Relaxed structures from a DFT study of these cases:
- bulk tetragonal (P4mm) PbTiO3; at -3% biaxial strain in its (001) plane
- bulk cubic perovskite SrRuO3; stress-free
- a shorted capacitor of tetragonal (P4mm) PbTiO3 (001) between RuO2-ended SrRuO3(001) electrodes; 17 cation planes thick, ending in PbO, at -3% biaxial strain, cubic perovskite SrRuO3 strained to fit the film, abrupt single-domain model

They can include metastable forms, forms that only their symmetry keeps from distorting, and reference structures, such as a clean host or a free molecule. Many lattices were held, and may come from another functional. Learned potentials proposed many of the starting structures, and made any amorphous part.

A periodic stack of film and electrode (36 O, 9 Pb, 4 Ru, 3 Sr and 8 Ti atoms), relaxed in r2SCAN+rVV10 with its third lattice vector free:
60
Lattice="3.7622 0 0 0 3.7622 0 0 0 52.5466" pbc="T T T"
Pb 0 0 0.134
O 1.881 0 1.814
O 0 1.881 1.814
Ti 1.881 1.881 2.258
O 1.881 1.881 4.033
Pb 0 0 4.619
O 1.881 0 6.281
O 0 1.881 6.281
Ti 1.881 1.881 6.726
O 1.881 1.881 8.5
Pb 0 0 9.091
O 1.881 0 10.753
O 0 1.881 10.753
Ti 1.881 1.881 11.198
O 1.881 1.881 12.973
Pb 0 0 13.564
O 1.881 0 15.227
O 0 1.881 15.227
Ti 1.881 1.881 15.671
O 1.881 1.881 17.447
Pb 0 0 18.04
O 1.881 0 19.705
O 0 1.881 19.705
Ti 1.881 1.881 20.149
O 1.881 1.881 21.925
Pb 0 0 22.521
O 1.881 0 24.188
O 0 1.881 24.188
Ti 1.881 1.881 24.633
O 1.881 1.881 26.409
Pb 0 0 27.002
O 1.881 0 28.667
O 0 1.881 28.667
Ti 1.881 1.881 29.112
O 1.881 1.881 30.887
Pb 0 0 31.47
O 1.881 0 33.13
O 0 1.881 33.13
Ti 1.881 1.881 33.57
O 1.881 1.881 35.357
Pb 0 0 35.846
O 1.881 0 37.478
O 0 1.881 37.478
Ru 1.881 1.881 37.72
O 1.881 1.881 39.726
Sr 0 0 39.846
O 1.881 0 41.777
O 0 1.881 41.777
Ru 1.881 1.881 41.831
O 1.881 1.881 43.843
Sr 0 0 43.917
O 1.881 0 45.913
O 0 1.881 45.913
Ru 1.881 1.881 45.99
O 1.881 1.881 47.973
Sr 0 0 48.139
O 1.881 0 50.054
O 0 1.881 50.054
Ru 1.881 1.881 50.207
O 1.881 1.881 52.121
